Relaxed structures: Sr5InAl8

One point defect at a time was put into Sr5InAl8: Al vacancy (3-fold site); In-on-Sr antisite (18-fold site). The perfect cell has 28 atoms. Its lattice was held, and the atoms relaxed.

Sr5InAl8 (R-3m), relaxed in r2SCAN:
{"group": "R-3m", "cell": {"a": 5.888, "c": 35.99}, "sites": [["Al", "6c", 0, 0, 0.3757], ["Al", "18h", 0.0136, 0.5068, 0.7657], ["In", "3b", 0, 0, 0.5], ["Sr", "3a", 0, 0, 0], ["Sr", "6c", 0, 0, 0.1837], ["Sr", "6c", 0, 0, 0.2835]]}

Sr5InAl8 (R-3m), relaxed in PBEsol:
{"group": "R-3m", "cell": {"a": 5.828, "c": 35.64}, "sites": [["Al", "6c", 0, 0, 0.3745], ["Al", "18h", 0.013, 0.5065, 0.7656], ["In", "3b", 0, 0, 0.5], ["Sr", "3a", 0, 0, 0], ["Sr", "6c", 0, 0, 0.1837], ["Sr", "6c", 0, 0, 0.2833]]}

Sr5InAl8 (R-3m), relaxed in r2SCAN+D3(BJ):
{"group": "R-3m", "cell": {"a": 5.85, "c": 35.759}, "sites": [["Al", "6c", 0, 0, 0.3754], ["Al", "18h", 0.0134, 0.5067, 0.7656], ["In", "3b", 0, 0, 0.5], ["Sr", "3a", 0, 0, 0], ["Sr", "6c", 0, 0, 0.1837], ["Sr", "6c", 0, 0, 0.2835]]}

A neutral Al vacancy (3-fold site) in Sr5InAl8 (R-3m), 28-atom cell, relaxed in r2SCAN:
27
Lattice="2.944 5.0991 0 -2.944 5.0991 0 0 3.3994 23.9936" pbc="T T T"
Sr 0 10.198 0.007
Al 0 3.399 1.546
Sr 0 6.799 1.793
Al 0 1.625 3.577
Al -1.536 4.286 3.577
Al 1.536 4.286 3.577
Sr 0 6.799 5.392
In 0 3.399 6.018
Sr 0 10.198 6.623
Al 0 5.178 8.473
Al -1.404 7.609 8.473
Al 1.404 7.609 8.473
Sr 0 10.198 10.244
Al 0 3.399 10.554
Sr 0 6.799 11.839
Sr 0 3.399 13.785
Al -1.422 5.978 15.494
Al 1.422 5.978 15.494
Al 0 8.44 15.494
Sr 0 3.399 17.331
In 0 10.198 18.052
Sr 0 6.799 18.641
Al -1.543 9.307 20.435
Al 1.543 9.307 20.435
Al 0 11.98 20.435
Sr 0 6.799 22.215
Al 0 10.198 22.458

A neutral Al vacancy (3-fold site) in Sr5InAl8 (R-3m), 28-atom cell, relaxed in PBEsol:
27
Lattice="2.9143 5.0476 0 -2.9143 5.0476 0 0 3.3651 23.76" pbc="T T T"
Sr 0 0 0.003
Al 0 3.365 1.484
Sr 0 6.73 1.783
Al 0 1.614 3.541
Al -1.517 4.241 3.541
Al 1.517 4.241 3.541
Sr 0 6.73 5.342
In 0 3.365 5.963
Sr 0 10.095 6.564
Al 0 5.124 8.393
Al -1.391 7.533 8.393
Al 1.391 7.533 8.393
Sr 0 10.095 10.172
Al 0 3.365 10.467
Sr 0 6.73 11.752
Sr 0 3.365 13.645
Al -1.416 5.913 15.331
Al 1.416 5.913 15.331
Al 0 8.365 15.331
Sr 0 3.365 17.157
In 0 10.095 17.861
Sr 0 6.73 18.456
Al -1.522 9.217 20.234
Al 1.522 9.217 20.234
Al 0 11.853 20.234
Sr 0 6.73 21.986
Al 0 10.095 22.281

A neutral In-on-Sr antisite (18-fold site) in Sr5InAl8 (R-3m), 28-atom cell, relaxed in r2SCAN:
{"group": "R-3m", "cell": {"a": 5.888, "c": 71.981}, "sites": [["Al", "6c", 0, 0, 0.1876], ["Al", "6c", 0, 0, 0.3105], ["Al", "18h", 0.0144, 0.5072, 0.1175], ["Al", "18h", 0.0146, 0.5073, 0.6162], ["In", "3a", 0, 0, 0], ["In", "6c", 0, 0, 0.2494], ["Sr", "3b", 0, 0, 0.5], ["Sr", "6c", 0, 0, 0.0924], ["Sr", "6c", 0, 0, 0.1419], ["Sr", "6c", 0, 0, 0.3556], ["Sr", "6c", 0, 0, 0.408]]}

A neutral In-on-Sr antisite (18-fold site) in Sr5InAl8 (R-3m), 28-atom cell, relaxed in PBEsol:
{"group": "R-3m", "cell": {"a": 5.828, "c": 71.28}, "sites": [["Al", "6c", 0, 0, 0.1871], ["Al", "6c", 0, 0, 0.3115], ["Al", "18h", 0.0136, 0.5068, 0.1174], ["Al", "18h", 0.0141, 0.507, 0.6166], ["In", "3a", 0, 0, 0], ["In", "6c", 0, 0, 0.2495], ["Sr", "3b", 0, 0, 0.5], ["Sr", "6c", 0, 0, 0.0923], ["Sr", "6c", 0, 0, 0.1417], ["Sr", "6c", 0, 0, 0.356], ["Sr", "6c", 0, 0, 0.4078]]}

A neutral In-on-Sr antisite (18-fold site) in Sr5InAl8 (R-3m), 28-atom cell, relaxed in r2SCAN+D3(BJ):
{"group": "R-3m", "cell": {"a": 5.85, "c": 71.518}, "sites": [["Al", "6c", 0, 0, 0.1875], ["Al", "6c", 0, 0, 0.3107], ["Al", "18h", 0.0142, 0.5071, 0.1175], ["Al", "18h", 0.0143, 0.5071, 0.6163], ["In", "3a", 0, 0, 0], ["In", "6c", 0, 0, 0.2494], ["Sr", "3b", 0, 0, 0.5], ["Sr", "6c", 0, 0, 0.0923], ["Sr", "6c", 0, 0, 0.1419], ["Sr", "6c", 0, 0, 0.3557], ["Sr", "6c", 0, 0, 0.408]]}
